Relaxed structures from a DFT study of Si on As's site in In3AlAs4 (P-43m)

They can include metastable forms and reference structures, such as a clean host or a free molecule. Learned potentials proposed many of the starting structures, and made any amorphous part.

A periodic cell (Al6As23In18Si, charge -1), relaxed in r2SCAN+rVV10:
48
Lattice="-5.9727 -5.9727 5.9727 -5.9727 5.9727 5.9727 -5.9727 0 -11.9455" pbc="T T T"
In -8.937 0.011 -8.956
As -10.489 -1.412 -7.4
As -7.385 1.459 -7.415
Al -5.978 -0.002 -5.992
In -8.947 2.987 -5.971
In -9.009 -3.033 -5.918
Si -10.531 -4.561 -4.565
As -7.406 -1.427 -4.564
As -4.543 1.429 -4.56
As -13.368 -1.418 -4.524
As -10.516 1.433 -4.546
In -11.87 -3.021 -3.046
In -5.995 -2.981 -2.99
In -14.919 0.014 -2.972
In -8.964 -0.011 -2.993
In -2.991 0.008 -2.999
In -11.937 2.994 -2.982
In -5.97 2.981 -2.993
As -10.53 -1.422 -1.429
As -4.542 -1.433 -1.437
As -7.402 1.424 -1.435
As -13.368 1.454 -1.422
As -10.492 4.548 -1.431
In -8.957 -2.983 -0.02
Al -17.903 0.003 0.012
Al -11.959 -0.003 0.002
Al -5.968 -0.001 -0.004
In -8.966 2.975 -0.002
As -7.4 -1.431 1.427
As -10.525 1.428 1.437
As -4.526 1.426 1.415
As -7.404 4.532 1.428
As -13.376 -1.427 1.451
In -14.982 0.062 2.934
In -5.962 -2.967 3.006
In -8.96 0 2.982
In -5.957 2.977 2.975
As -7.403 -4.552 4.531
As -10.513 -1.433 4.545
As -13.376 1.411 4.54
As -7.402 1.432 4.533
As -4.542 4.532 4.531
In -8.933 -2.977 5.974
Al -11.946 0.001 5.977
Al -5.974 -0.004 5.969
In -8.968 2.974 5.976
As -10.524 1.428 7.417
As -7.408 4.531 7.39

A periodic cell (Al6As23In18Si, charge +1), relaxed in r2SCAN+rVV10:
48
Lattice="-5.9727 -5.9727 5.9727 -5.9727 5.9727 5.9727 -5.9727 0 -11.9455" pbc="T T T"
In -8.95 -0.01 -8.908
As -7.432 1.466 -7.354
As -10.478 -1.474 -7.306
Al -5.996 0.052 -5.958
In -9.022 3.008 -5.97
In -8.884 -3.1 -5.869
Al -11.94 -0.018 -5.928
Si -10.617 -4.564 -4.603
As -13.343 -1.458 -4.493
As -7.385 -1.413 -4.539
As -10.514 1.432 -4.519
As -4.548 1.471 -4.537
In -11.885 -3.056 -2.951
In -5.936 -2.946 -2.978
In -14.917 -0.002 -2.976
In -8.948 0.006 -2.973
In -3.001 0.022 -3.001
In -11.949 3.009 -3.015
As -10.548 4.637 -1.476
As -10.494 -1.432 -1.421
As -4.521 -1.402 -1.415
As -13.331 1.436 -1.447
As -7.391 1.454 -1.431
In -8.939 -2.948 0.04
Al -11.912 0.017 -0.03
Al -5.958 0.018 0.015
In -8.95 3.036 -0.04
As -13.381 -1.39 1.386
As -1.47 -1.434 1.437
As -4.507 1.415 1.448
As -10.514 1.471 1.41
As -7.398 4.565 1.424
As -7.373 -1.407 1.466
In -5.958 -2.971 3.034
In -11.948 -2.934 3.008
In -8.962 0.037 2.968
In -14.827 0.068 3.017
In -5.981 2.954 2.955
As -7.405 -4.545 4.545
As -4.565 4.53 4.496
As -10.491 -1.401 4.558
As -7.388 1.414 4.555
As -13.331 1.493 4.583
Al -5.999 5.904 5.946
In -8.94 -2.975 5.986
Al -11.913 0.017 6.001
In -8.963 2.963 5.974
As -10.503 1.45 7.441

A periodic cell (Al6As23In18Si, atomic moments summing to 0.5 μB), relaxed in r2SCAN+rVV10:
48
Lattice="-5.9727 -5.9727 5.9727 -5.9727 5.9727 5.9727 -5.9727 0 -11.9455" pbc="T T T"
In -8.946 -0.018 -8.948
As -10.494 -1.462 -7.371
As -7.419 1.446 -7.395
Al -5.99 0.018 -5.987
In -8.989 2.988 -5.984
In -8.946 -3.068 -5.902
Si -10.579 -4.572 -4.589
As -7.399 -1.421 -4.562
As -4.547 1.44 -4.56
As -13.357 -1.445 -4.523
As -10.521 1.425 -4.547
In -11.893 -3.048 -3.004
In -5.976 -2.971 -2.999
In -14.925 -0.01 -2.984
In -8.963 -0.005 -2.993
In -2.999 0.004 -3.007
In -11.953 2.989 -3.011
As -10.531 4.584 -1.469
As -10.522 -1.432 -1.442
As -4.541 -1.43 -1.441
As -13.359 1.435 -1.445
As -7.403 1.433 -1.443
In -8.96 -2.969 -0.007
Al -11.939 0.002 -0.027
Al -5.968 -0.001 -0.009
In -8.965 3.002 -0.031
As -13.38 -1.42 1.4
As -7.394 -1.426 1.43
As -10.525 1.444 1.412
As -4.518 1.409 1.417
As -7.407 4.543 1.41
In -5.973 2.958 2.944
In -11.952 -2.974 2.978
In -5.967 -2.986 2.994
In -8.966 0.011 2.965
In -14.904 0.056 2.96
As -7.41 -4.558 4.52
As -10.509 -1.43 4.536
As -13.365 1.447 4.546
As -7.399 1.418 4.528
As -4.561 4.519 4.498
Al -5.984 5.932 5.946
In -8.937 -2.984 5.966
Al -11.938 0 5.968
Al -5.975 -0.017 5.974
In -8.974 2.959 5.959
As -10.516 1.423 7.41
As -7.429 4.523 7.382

A periodic cell (Al12As47In36Si, charge -1), relaxed in r2SCAN+rVV10:
96
Lattice="5.9727 11.9455 5.9727 5.9727 5.9727 -11.9455 -5.9727 11.9455 -5.9727" pbc="T T T"
In 0.002 14.946 -14.929
As 1.445 16.5 -13.384
In 2.98 14.929 -11.961
Al -0.005 17.904 -11.959
In 2.986 20.904 -11.974
In 3.007 8.962 -11.947
As 4.546 10.521 -10.502
As 1.424 13.376 -10.531
As -1.434 16.491 -10.518
As 4.54 16.485 -10.523
As 1.422 19.35 -10.536
As 4.537 22.462 -10.524
In 3.005 5.983 -8.957
In 6.032 8.902 -9.016
In 2.982 11.947 -8.972
In -0.006 14.922 -8.968
In 5.969 14.923 -8.964
In 2.986 17.927 -8.972
In 5.974 20.904 -8.965
In 2.987 23.899 -8.965
In -2.981 11.956 -8.945
As 4.554 7.416 -7.398
As 1.431 10.518 -7.411
As 7.38 10.517 -7.413
As -1.419 13.388 -7.398
As 4.542 13.369 -7.399
As 1.432 16.491 -7.422
As 7.403 16.486 -7.414
As 4.552 19.344 -7.403
As 1.43 22.464 -7.411
As 7.406 22.461 -7.409
As 4.551 25.316 -7.403
In 2.983 8.949 -5.984
In -2.979 8.974 -5.975
Al -5.955 11.945 -5.958
Al -0.01 11.931 -5.981
Al 5.969 11.931 -5.973
In 2.981 14.929 -5.979
In 8.954 14.918 -5.976
Al 0.002 17.904 -5.979
Al 5.979 17.909 -5.975
In 2.992 20.906 -5.977
Al 5.976 23.881 -5.975
In 2.987 26.872 -5.975
In -3.039 14.873 -5.921
As 1.42 7.404 -4.554
Si -4.567 13.367 -4.573
As 1.415 13.377 -4.555
As 7.385 13.371 -4.55
As -1.437 16.489 -4.571
As 10.5 16.479 -4.556
As 1.427 19.344 -4.565
As 7.405 19.347 -4.555
As -1.434 10.528 -4.531
As 4.528 10.518 -4.545
As 4.538 16.491 -4.546
As 4.541 22.466 -4.544
In 0.003 2.989 -2.97
In -2.988 5.983 -2.992
In 2.977 5.975 -2.994
In -0.01 8.957 -2.998
In 5.971 8.956 -2.996
In -3.047 12.017 -3.049
In 2.977 11.955 -2.99
In -0.025 14.93 -2.991
In 5.973 14.934 -2.985
In -2.989 17.901 -2.993
In 2.983 17.926 -2.988
In 0.003 20.892 -2.995
In 5.976 20.899 -2.991
As 1.448 4.549 -1.431
As -1.422 7.398 -1.428
As 4.551 7.396 -1.436
As 1.427 10.513 -1.437
As -1.431 13.352 -1.436
As 4.548 13.372 -1.426
As 1.425 16.489 -1.44
As 7.406 16.494 -1.436
As -1.429 19.337 -1.434
As 4.548 19.344 -1.426
As 1.422 22.452 -1.45
Al -0.002 5.952 -0.006
In 2.986 8.95 -0.008
Al -0.006 11.939 -0.009
Al 5.974 11.936 0.003
In 2.984 14.932 -0.004
Al 0.003 17.914 0
Al 5.974 17.909 0
As 1.423 7.397 1.418
As 4.536 10.514 1.426
As 1.418 13.372 1.413
As 7.396 13.375 1.426
As 4.541 16.488 1.429
As 1.424 19.357 1.419
In 2.983 11.96 2.98
As 4.544 13.362 4.539

A periodic cell (Al12As47In36Si, atomic moments summing to 0.6 μB), relaxed in r2SCAN+rVV10:
96
Lattice="5.9727 11.9455 5.9727 5.9727 5.9727 -11.9455 -5.9727 11.9455 -5.9727" pbc="T T T"
In 0.008 14.938 -14.925
As 1.457 16.478 -13.376
Al 0.017 17.895 -11.952
In 3.001 20.893 -11.959
In 3.01 8.95 -11.944
In 2.99 14.919 -11.944
As 4.556 10.506 -10.504
As 1.429 13.359 -10.508
As -1.425 16.477 -10.513
As 4.55 16.472 -10.513
As 1.435 19.335 -10.523
As 4.546 22.453 -10.515
In 3.004 5.97 -8.961
In 6.05 8.924 -9.011
In 2.996 11.936 -8.956
In 5.981 14.914 -8.956
In 2.997 17.913 -8.962
In 0.012 20.89 -8.958
In 5.98 20.897 -8.956
In 2.995 23.89 -8.959
In -2.985 11.941 -8.946
In -0.004 14.919 -8.949
As 4.574 7.393 -7.412
As 1.439 10.504 -7.402
As 7.398 10.505 -7.399
As -1.433 13.362 -7.377
As 4.553 13.357 -7.394
As 1.44 16.475 -7.407
As 7.408 16.478 -7.407
As 4.556 19.333 -7.398
As 1.439 22.454 -7.403
As 7.412 22.453 -7.401
As 4.555 25.307 -7.397
Al 0.009 5.955 -5.966
In 3.004 8.944 -5.982
In -2.975 8.963 -5.97
Al -5.959 11.927 -5.965
Al 0.002 11.92 -5.963
Al 5.977 11.925 -5.965
In 2.993 14.918 -5.967
In 8.956 14.908 -5.975
Al 0.014 17.898 -5.971
Al 5.983 17.901 -5.969
In 2.999 20.897 -5.973
Al 5.981 23.875 -5.968
In 2.992 26.865 -5.972
In -3.023 14.894 -5.899
Si -4.555 13.324 -4.557
As 10.504 16.463 -4.551
As 1.438 19.334 -4.555
As 1.445 7.383 -4.547
As -1.42 10.501 -4.522
As 4.543 10.502 -4.537
As 1.429 13.363 -4.543
As 7.394 13.361 -4.542
As -1.42 16.477 -4.548
As 4.547 16.482 -4.539
As 7.409 19.339 -4.549
As 4.546 22.456 -4.536
In 0.008 2.977 -2.965
In -2.983 5.973 -2.986
In 2.997 5.961 -2.98
In 0.009 8.942 -2.987
In 2.989 11.94 -2.98
In -3.019 11.999 -3.035
In -0.002 14.92 -2.973
In 5.977 14.924 -2.979
In -2.978 17.899 -2.98
In 2.993 17.918 -2.98
In 0.002 20.879 -2.994
In 5.979 20.892 -2.984
As 1.451 4.529 -1.418
As -1.418 7.386 -1.423
As 4.559 7.383 -1.424
As 1.438 10.499 -1.428
As -1.419 13.34 -1.425
As 4.554 13.361 -1.421
As 1.438 16.482 -1.428
As 7.413 16.484 -1.432
As -1.421 19.326 -1.425
As 4.557 19.334 -1.421
As 1.425 22.434 -1.447
Al 0.007 5.951 0.001
In 2.995 8.942 0.002
Al 0.007 11.928 0.002
Al 5.981 11.928 0.006
In 2.996 14.924 0.006
Al 0.012 17.907 0.008
As 1.435 7.383 1.428
As 4.544 10.506 1.431
As 1.426 13.365 1.421
As 7.403 13.367 1.432
As 4.551 16.479 1.438
As 1.433 19.348 1.429
In 2.986 11.948 2.982
As 4.546 13.35 4.541

A periodic cell (Al6As23In18Si, net moment 1 μB), relaxed in HSE06:
48
Lattice="-5.9727 -5.9727 5.9727 -5.9727 5.9727 5.9727 -5.9727 0 -11.9455" pbc="T T T"
In -8.953 -0.026 -8.947
As -10.5 -1.474 -7.363
As -7.43 1.441 -7.396
Al -11.949 -0.017 -5.967
Al -5.995 0.02 -5.984
In -8.99 2.99 -5.986
In -8.923 -3.07 -5.915
Si -10.586 -4.558 -4.588
As -7.396 -1.43 -4.553
As -4.55 1.443 -4.557
As -13.363 -1.452 -4.527
As -10.517 1.427 -4.545
In -11.908 -3.048 -2.994
In -5.963 -2.97 -2.997
In -8.962 -0.011 -2.996
In -3.001 0.002 -3.009
In -11.954 2.993 -3.019
As -13.355 1.428 -1.457
As -7.407 1.434 -1.45
As -10.536 4.588 -1.478
As -10.517 -1.44 -1.441
As -4.536 -1.43 -1.439
In -8.957 -2.973 -0.003
Al -11.932 0.004 -0.028
Al -5.97 0.001 -0.013
In -8.959 3.007 -0.037
As -13.381 -1.419 1.397
As -7.394 -1.428 1.428
As -10.515 1.449 1.409
As -4.526 1.408 1.423
As -7.409 4.54 1.416
In -11.951 -2.972 2.979
In -5.971 -2.987 2.991
In -8.961 0.007 2.966
In -14.884 0.056 2.968
In -5.974 2.961 2.952
As -7.42 -4.547 4.515
As -10.508 -1.428 4.535
As -7.398 1.418 4.53
As -13.353 1.454 4.55
As -4.563 4.524 4.507
Al -5.994 5.947 5.944
In -8.947 -2.988 5.968
Al -11.937 -0.004 5.973
In -8.971 2.96 5.958
As -10.514 1.426 7.408
As -7.431 4.523 7.382
In -8.955 -0.015 8.956

A periodic cell (Al6As23In18Si, charge -1), relaxed in HSE06:
48
Lattice="-5.9727 -5.9727 5.9727 -5.9727 5.9727 5.9727 -5.9727 0 -11.9455" pbc="T T T"
In -8.937 0.011 -8.956
As -10.489 -1.412 -7.4
As -7.385 1.459 -7.415
Al -5.978 -0.002 -5.992
In -8.947 2.987 -5.971
In -9.009 -3.033 -5.918
Si -10.531 -4.561 -4.565
As -7.406 -1.427 -4.564
As -4.543 1.429 -4.56
As -13.368 -1.418 -4.524
As -10.516 1.433 -4.546
In -11.87 -3.021 -3.046
In -5.995 -2.981 -2.99
In -14.919 0.014 -2.972
In -8.964 -0.011 -2.993
In -2.991 0.008 -2.999
In -11.937 2.994 -2.982
In -5.97 2.981 -2.993
As -10.53 -1.422 -1.429
As -4.542 -1.433 -1.437
As -7.402 1.424 -1.435
As -13.368 1.454 -1.422
As -10.492 4.548 -1.431
In -8.957 -2.983 -0.02
Al -17.903 0.003 0.012
Al -11.959 -0.003 0.002
Al -5.968 -0.001 -0.004
In -8.966 2.975 -0.002
As -7.4 -1.431 1.427
As -10.525 1.428 1.437
As -4.526 1.426 1.415
As -7.404 4.532 1.428
As -13.376 -1.427 1.451
In -14.982 0.062 2.934
In -5.962 -2.967 3.006
In -8.96 0 2.982
In -5.957 2.977 2.975
As -7.403 -4.552 4.531
As -10.513 -1.433 4.545
As -13.376 1.411 4.54
As -7.402 1.432 4.533
As -4.542 4.532 4.531
In -8.933 -2.977 5.974
Al -11.946 0.001 5.977
Al -5.974 -0.004 5.969
In -8.968 2.974 5.976
As -10.524 1.428 7.417
As -7.408 4.531 7.39

A periodic cell (Al6As23In18Si, charge +1), relaxed in HSE06:
48
Lattice="-5.9727 -5.9727 5.9727 -5.9727 5.9727 5.9727 -5.9727 0 -11.9455" pbc="T T T"
In -8.961 -0.035 -8.914
As -7.46 1.45 -7.352
As -10.496 -1.513 -7.298
Al -5.996 0.059 -5.956
In -9.027 3.008 -5.967
In -8.831 -3.091 -5.887
Al -11.941 -0.022 -5.925
Si -10.656 -4.502 -4.62
As -13.354 -1.466 -4.495
As -7.37 -1.417 -4.527
As -10.508 1.426 -4.518
As -4.546 1.471 -4.538
In -5.919 -2.942 -2.98
In -14.922 -0.012 -2.97
In -8.95 -0.003 -2.976
In -3.008 0.013 -2.995
In -11.943 3.014 -3.032
In -11.926 -3.046 -2.913
As -13.317 1.433 -1.462
As -10.554 4.65 -1.497
As -10.496 -1.433 -1.419
As -4.522 -1.408 -1.41
As -7.398 1.454 -1.444
In -8.946 -2.948 0.036
Al -11.892 0.034 -0.023
Al -5.964 0.022 0.01
In -8.932 3.042 -0.036
As -13.375 -1.39 1.37
As -1.472 -1.437 1.43
As -10.49 1.48 1.419
As -7.4 4.568 1.431
As -7.376 -1.412 1.456
As -4.52 1.413 1.459
In -5.968 -2.986 3.013
In -11.946 -2.941 3.001
In -8.943 0.027 2.983
In -5.982 2.967 2.967
In -14.76 0.039 3.054
As -7.431 -4.533 4.527
As -4.571 4.539 4.513
As -10.497 -1.407 4.554
As -7.381 1.416 4.56
As -13.31 1.508 4.595
Al -6.028 5.935 5.932
In -8.954 -2.982 5.988
Al -11.909 0.012 6.005
In -8.964 2.962 5.97
As -10.493 1.442 7.439

A periodic cell (Al6As23In18Si, net moment 1 μB), relaxed in DD-RSH-CAM:
48
Lattice="-5.9727 -5.9727 5.9727 -5.9727 5.9727 5.9727 -5.9727 0 -11.9455" pbc="T T T"
In -8.953 -0.026 -8.947
As -10.502 -1.471 -7.359
As -7.428 1.439 -7.393
Al -11.949 -0.017 -5.967
Al -5.994 0.02 -5.985
In -8.991 2.99 -5.985
In -8.924 -3.071 -5.913
Si -10.59 -4.563 -4.592
As -7.393 -1.427 -4.557
As -4.553 1.441 -4.56
As -13.36 -1.449 -4.529
As -10.52 1.424 -4.548
In -11.907 -3.048 -2.993
In -5.964 -2.97 -2.997
In -8.962 -0.011 -2.996
In -3.001 0.002 -3.009
In -11.953 2.993 -3.019
As -13.351 1.426 -1.454
As -10.538 4.592 -1.475
As -10.519 -1.436 -1.438
As -4.539 -1.427 -1.437
As -7.404 1.431 -1.447
In -8.956 -2.973 -0.003
Al -11.932 0.004 -0.027
Al -5.97 0.001 -0.013
In -8.961 3.007 -0.038
As -13.378 -1.415 1.395
As -7.391 -1.425 1.426
As -10.518 1.446 1.407
As -4.527 1.405 1.42
As -7.407 4.543 1.412
In -11.951 -2.971 2.979
In -5.97 -2.987 2.992
In -8.961 0.007 2.966
In -14.887 0.058 2.966
In -5.974 2.96 2.951
As -7.417 -4.551 4.518
As -10.51 -1.426 4.538
As -7.395 1.415 4.532
As -4.565 4.526 4.508
As -13.35 1.451 4.553
Al -5.994 5.944 5.943
In -8.946 -2.988 5.968
Al -11.937 -0.003 5.973
In -8.971 2.96 5.957
As -10.517 1.423 7.406
As -7.428 4.526 7.379
In -8.954 -0.015 8.956

A periodic cell (Al6As23In18Si, charge -1), relaxed in DD-RSH-CAM:
48
Lattice="-5.9727 -5.9727 5.9727 -5.9727 5.9727 5.9727 -5.9727 0 -11.9455" pbc="T T T"
In -8.937 0.011 -8.956
As -10.489 -1.412 -7.4
As -7.385 1.459 -7.415
Al -5.978 -0.002 -5.992
In -8.947 2.987 -5.971
In -9.009 -3.033 -5.918
Si -10.531 -4.561 -4.565
As -7.406 -1.427 -4.564
As -4.543 1.429 -4.56
As -13.368 -1.418 -4.524
As -10.516 1.433 -4.546
In -11.87 -3.021 -3.046
In -5.995 -2.981 -2.99
In -14.919 0.014 -2.972
In -8.964 -0.011 -2.993
In -2.991 0.008 -2.999
In -11.937 2.994 -2.982
In -5.97 2.981 -2.993
As -10.53 -1.422 -1.429
As -4.542 -1.433 -1.437
As -7.402 1.424 -1.435
As -13.368 1.454 -1.422
As -10.492 4.548 -1.431
In -8.957 -2.983 -0.02
Al -17.903 0.003 0.012
Al -11.959 -0.003 0.002
Al -5.968 -0.001 -0.004
In -8.966 2.975 -0.002
As -7.4 -1.431 1.427
As -10.525 1.428 1.437
As -4.526 1.426 1.415
As -7.404 4.532 1.428
As -13.376 -1.427 1.451
In -14.982 0.062 2.934
In -5.962 -2.967 3.006
In -8.96 0 2.982
In -5.957 2.977 2.975
As -7.403 -4.552 4.531
As -10.513 -1.433 4.545
As -13.376 1.411 4.54
As -7.402 1.432 4.533
As -4.542 4.532 4.531
In -8.933 -2.977 5.974
Al -11.946 0.001 5.977
Al -5.974 -0.004 5.969
In -8.968 2.974 5.976
As -10.524 1.428 7.417
As -7.408 4.531 7.39

A periodic cell (Al6As23In18Si, charge +1), relaxed in DD-RSH-CAM:
48
Lattice="-5.9727 -5.9727 5.9727 -5.9727 5.9727 5.9727 -5.9727 0 -11.9455" pbc="T T T"
In -8.961 -0.035 -8.911
As -10.497 -1.507 -7.292
As -7.456 1.447 -7.347
Al -5.996 0.059 -5.955
In -9.027 3.009 -5.967
In -8.836 -3.096 -5.883
Al -11.939 -0.02 -5.923
Si -10.659 -4.517 -4.624
As -13.348 -1.464 -4.499
As -7.368 -1.413 -4.532
As -10.511 1.424 -4.52
As -4.55 1.47 -4.54
In -5.921 -2.942 -2.979
In -14.919 -0.013 -2.971
In -8.949 -0.003 -2.976
In -3.008 0.014 -2.997
In -11.943 3.015 -3.029
In -11.922 -3.049 -2.913
As -13.313 1.428 -1.459
As -10.557 4.657 -1.494
As -10.497 -1.43 -1.416
As -4.524 -1.403 -1.406
As -7.394 1.451 -1.439
In -8.943 -2.947 0.037
Al -11.893 0.032 -0.023
Al -5.963 0.023 0.01
In -8.937 3.043 -0.041
As -13.374 -1.384 1.368
As -1.469 -1.434 1.427
As -10.495 1.477 1.414
As -7.398 4.571 1.425
As -7.371 -1.407 1.455
As -4.521 1.408 1.455
In -5.965 -2.984 3.016
In -11.949 -2.938 3
In -8.945 0.028 2.982
In -14.772 0.053 3.045
In -5.983 2.965 2.963
As -7.426 -4.536 4.53
As -4.574 4.541 4.512
As -10.5 -1.404 4.558
As -7.377 1.412 4.564
As -13.308 1.504 4.598
Al -6.028 5.93 5.93
In -8.953 -2.982 5.988
Al -11.91 0.013 6.005
In -8.964 2.96 5.97
As -10.497 1.438 7.436
